Relaxed structures: Sr10Si10O

In Sr10Si10O, one Sr atom in 20 (14-fold site) was replaced by Ca or Ba. All runs used one cell of 42 atoms, in which the atoms and the lattice relaxed.

Sr10Si10O (C2/m), relaxed in r2SCAN:
{"group": "C2/m", "cell": {"a": 18.515, "b": 12.874, "c": 4.839, "beta": 105.14}, "sites": [["O", "2b", 0, 0.5, 0], ["Si", "4i", 0.1409, 0, 0.6407], ["Si", "8j", 0.0674, 0.1555, 0.5674], ["Si", "8j", 0.1311, 0.317, 0.631], ["Sr", "2a", 0, 0, 0], ["Sr", "2d", 0, 0.5, 0.5], ["Sr", "4g", 0, 0.302, 0], ["Sr", "4i", 0.1526, 0.5, 0.1527], ["Sr", "8j", 0.1892, 0.1646, 0.1891]]}

Sr10Si10O (C2/m), relaxed in PBEsol:
{"group": "C2/m", "cell": {"a": 18.323, "b": 12.751, "c": 4.776, "beta": 105.1}, "sites": [["O", "2b", 0, 0.5, 0], ["Si", "4i", 0.1426, 0, 0.6423], ["Si", "8j", 0.0676, 0.1554, 0.5676], ["Si", "8j", 0.1312, 0.3182, 0.6311], ["Sr", "2a", 0, 0, 0], ["Sr", "2d", 0, 0.5, 0.5], ["Sr", "4g", 0, 0.3019, 0], ["Sr", "4i", 0.1533, 0.5, 0.1533], ["Sr", "8j", 0.1896, 0.1641, 0.1895]]}

Sr10Si10O (C2/m), relaxed in HSE06:
{"group": "C2/m", "cell": {"a": 18.498, "b": 12.85, "c": 4.836, "beta": 105.14}, "sites": [["O", "2b", 0, 0.5, 0], ["Si", "4i", 0.1405, 0, 0.6402], ["Si", "8j", 0.0671, 0.1554, 0.5672], ["Si", "8j", 0.1311, 0.3168, 0.631], ["Sr", "2a", 0, 0, 0], ["Sr", "2d", 0, 0.5, 0.5], ["Sr", "4g", 0, 0.3023, 0], ["Sr", "4i", 0.1528, 0.5, 0.1528], ["Sr", "8j", 0.189, 0.1651, 0.189]]}

Sr10Si10O (C2/m), relaxed in HISS+SOC:
{"group": "C2/m", "cell": {"a": 18.465, "b": 12.823, "c": 4.834, "beta": 105.17}, "sites": [["O", "2b", 0, 0.5, 0], ["Si", "4i", 0.1397, 0, 0.6395], ["Si", "8j", 0.0669, 0.1552, 0.567], ["Si", "8j", 0.1309, 0.3162, 0.6308], ["Sr", "2a", 0, 0, 0], ["Sr", "2d", 0, 0.5, 0.5], ["Sr", "4g", 0, 0.3024, 0], ["Sr", "4i", 0.1519, 0.5, 0.1519], ["Sr", "8j", 0.1889, 0.1653, 0.1889]]}

Ca substituting for Sr (14-fold site) in Sr10Si10O (C2/m), 1 in 20, relaxed in r2SCAN:
{"group": "C2/m", "cell": {"a": 18.502, "b": 12.848, "c": 9.61, "beta": 105.05}, "sites": [["Ca", "2b", 0, 0.5, 0], ["O", "4i", 0.0001, 0.5, 0.2416], ["Si", "4i", 0.1407, 0, 0.5706], ["Si", "4i", 0.1414, 0, 0.0703], ["Si", "8j", 0.0673, 0.156, 0.5334], ["Si", "8j", 0.0674, 0.1554, 0.0338], ["Si", "8j", 0.1296, 0.3186, 0.0648], ["Si", "8j", 0.1307, 0.3178, 0.5654], ["Sr", "2d", 0, 0.5, 0.5], ["Sr", "4i", 0, 0, 0.7496], ["Sr", "4i", 0.1514, 0.5, 0.8294], ["Sr", "4i", 0.1514, 0.5, 0.3221], ["Sr", "8j", 0.0001, 0.3028, 0.2475], ["Sr", "8j", 0.1893, 0.1648, 0.8443], ["Sr", "8j", 0.1894, 0.1643, 0.345]]}

Ca substituting for Sr (14-fold site) in Sr10Si10O (C2/m), 1 in 20, relaxed in PBEsol:
{"group": "C2/m", "cell": {"a": 18.314, "b": 12.73, "c": 9.476, "beta": 104.99}, "sites": [["Ca", "2b", 0, 0.5, 0], ["O", "4i", 0.0001, 0.5, 0.2418], ["Si", "4i", 0.1423, 0, 0.5713], ["Si", "4i", 0.143, 0, 0.0711], ["Si", "8j", 0.0675, 0.1558, 0.5336], ["Si", "8j", 0.0677, 0.1553, 0.0338], ["Si", "8j", 0.1296, 0.3198, 0.0647], ["Si", "8j", 0.1308, 0.319, 0.5654], ["Sr", "2d", 0, 0.5, 0.5], ["Sr", "4i", 0, 0, 0.7496], ["Sr", "4i", 0.1521, 0.5, 0.8295], ["Sr", "4i", 0.1521, 0.5, 0.3226], ["Sr", "8j", 0, 0.3027, 0.2476], ["Sr", "8j", 0.1898, 0.1639, 0.3451], ["Sr", "8j", 0.1898, 0.1644, 0.8445]]}

Ca substituting for Sr (14-fold site) in Sr10Si10O (C2/m), 1 in 20, relaxed in HSE06:
{"group": "C2/m", "cell": {"a": 18.482, "b": 12.823, "c": 9.606, "beta": 105.05}, "sites": [["Ca", "2b", 0, 0.5, 0], ["O", "4i", 0.0001, 0.5, 0.2418], ["Si", "4i", 0.1403, 0, 0.5705], ["Si", "4i", 0.1409, 0, 0.0698], ["Si", "8j", 0.067, 0.1559, 0.5331], ["Si", "8j", 0.0672, 0.1553, 0.0341], ["Si", "8j", 0.1298, 0.3184, 0.0648], ["Si", "8j", 0.1308, 0.3177, 0.5654], ["Sr", "2d", 0, 0.5, 0.5], ["Sr", "4i", 0, 0, 0.7496], ["Sr", "4i", 0.1516, 0.5, 0.8294], ["Sr", "4i", 0.1516, 0.5, 0.3222], ["Sr", "8j", 0, 0.3031, 0.2474], ["Sr", "8j", 0.1891, 0.1654, 0.8442], ["Sr", "8j", 0.1892, 0.1648, 0.3449]]}

Ca substituting for Sr (14-fold site) in Sr10Si10O (C2/m), 1 in 20, relaxed in HISS+SOC:
{"group": "C2/m", "cell": {"a": 18.45, "b": 12.796, "c": 9.604, "beta": 105.08}, "sites": [["Ca", "2b", 0, 0.5, 0], ["O", "4i", 0.0001, 0.5, 0.2418], ["Si", "4i", 0.1395, 0, 0.5702], ["Si", "4i", 0.1401, 0, 0.0694], ["Si", "8j", 0.0668, 0.1557, 0.5329], ["Si", "8j", 0.0669, 0.1552, 0.034], ["Si", "8j", 0.1296, 0.3178, 0.0647], ["Si", "8j", 0.1306, 0.3171, 0.5653], ["Sr", "2d", 0, 0.5, 0.5], ["Sr", "4i", 0, 0, 0.7496], ["Sr", "4i", 0.1507, 0.5, 0.829], ["Sr", "4i", 0.1508, 0.5, 0.3218], ["Sr", "8j", 0, 0.3032, 0.2475], ["Sr", "8j", 0.189, 0.1656, 0.8441], ["Sr", "8j", 0.1891, 0.165, 0.3449]]}

Ba substituting for Sr (14-fold site) in Sr10Si10O (C2/m), 1 in 20, relaxed in r2SCAN:
{"group": "C2/m", "cell": {"a": 18.546, "b": 12.91, "c": 9.746, "beta": 105.23}, "sites": [["Ba", "2b", 0, 0.5, 0], ["O", "4i", 0.0004, 0.5, 0.7433], ["Si", "4i", 0.1403, 0, 0.0705], ["Si", "4i", 0.1409, 0, 0.5698], ["Si", "8j", 0.0673, 0.1555, 0.0334], ["Si", "8j", 0.0674, 0.1551, 0.5341], ["Si", "8j", 0.1312, 0.3162, 0.5653], ["Si", "8j", 0.1334, 0.3141, 0.0669], ["Sr", "2d", 0, 0.5, 0.5], ["Sr", "4i", 0, 0, 0.7506], ["Sr", "4i", 0.154, 0.5, 0.33], ["Sr", "4i", 0.154, 0.5, 0.824], ["Sr", "8j", 0.0001, 0.3012, 0.7479], ["Sr", "8j", 0.189, 0.1643, 0.8447], ["Sr", "8j", 0.1891, 0.1647, 0.3442]]}

Ba substituting for Sr (14-fold site) in Sr10Si10O (C2/m), 1 in 20, relaxed in PBEsol:
{"group": "C2/m", "cell": {"a": 18.358, "b": 12.78, "c": 9.621, "beta": 105.19}, "sites": [["Ba", "2b", 0, 0.5, 0], ["O", "4i", 0.0003, 0.5, 0.7435], ["Si", "4i", 0.1419, 0, 0.0712], ["Si", "4i", 0.1425, 0, 0.571], ["Si", "8j", 0.0675, 0.1554, 0.0337], ["Si", "8j", 0.0676, 0.1551, 0.5334], ["Si", "8j", 0.1313, 0.3175, 0.5655], ["Si", "8j", 0.1336, 0.3156, 0.067], ["Sr", "2d", 0, 0.5, 0.5], ["Sr", "4i", 0, 0, 0.7507], ["Sr", "4i", 0.1545, 0.5, 0.3299], ["Sr", "4i", 0.1547, 0.5, 0.8247], ["Sr", "8j", 0.0001, 0.3011, 0.7482], ["Sr", "8j", 0.1892, 0.1638, 0.8448], ["Sr", "8j", 0.1895, 0.1642, 0.3444]]}

Ba substituting for Sr (14-fold site) in Sr10Si10O (C2/m), 1 in 20, relaxed in HSE06:
{"group": "C2/m", "cell": {"a": 18.527, "b": 12.884, "c": 9.738, "beta": 105.23}, "sites": [["Ba", "2b", 0, 0.5, 0], ["O", "4i", 0.001, 0.5, 0.7437], ["Si", "4i", 0.1398, 0, 0.071], ["Si", "4i", 0.1405, 0, 0.5687], ["Si", "8j", 0.067, 0.1554, 0.0318], ["Si", "8j", 0.0672, 0.155, 0.5356], ["Si", "8j", 0.1313, 0.316, 0.565], ["Si", "8j", 0.1334, 0.3141, 0.0671], ["Sr", "2d", 0, 0.5, 0.5], ["Sr", "4i", 0, 0, 0.7506], ["Sr", "4i", 0.1541, 0.5, 0.8238], ["Sr", "4i", 0.1545, 0.5, 0.3304], ["Sr", "8j", 0, 0.3015, 0.7478], ["Sr", "8j", 0.1888, 0.1654, 0.3441], ["Sr", "8j", 0.1889, 0.1649, 0.8448]]}

Ba substituting for Sr (14-fold site) in Sr10Si10O (C2/m), 1 in 20, relaxed in HISS+SOC:
{"group": "C2/m", "cell": {"a": 18.492, "b": 12.86, "c": 9.737, "beta": 105.26}, "sites": [["Ba", "2b", 0, 0.5, 0], ["O", "4i", 0.0007, 0.5, 0.7433], ["Si", "4i", 0.1391, 0, 0.0709], ["Si", "4i", 0.1397, 0, 0.5681], ["Si", "8j", 0.0668, 0.1552, 0.0315], ["Si", "8j", 0.0669, 0.1548, 0.5357], ["Si", "8j", 0.131, 0.3154, 0.565], ["Si", "8j", 0.1331, 0.3134, 0.0669], ["Sr", "2d", 0, 0.5, 0.5], ["Sr", "4i", 0, 0, 0.7506], ["Sr", "4i", 0.1532, 0.5, 0.8232], ["Sr", "4i", 0.1534, 0.5, 0.33], ["Sr", "8j", 0, 0.3016, 0.2523], ["Sr", "8j", 0.1887, 0.1656, 0.344], ["Sr", "8j", 0.1888, 0.1651, 0.8448]]}
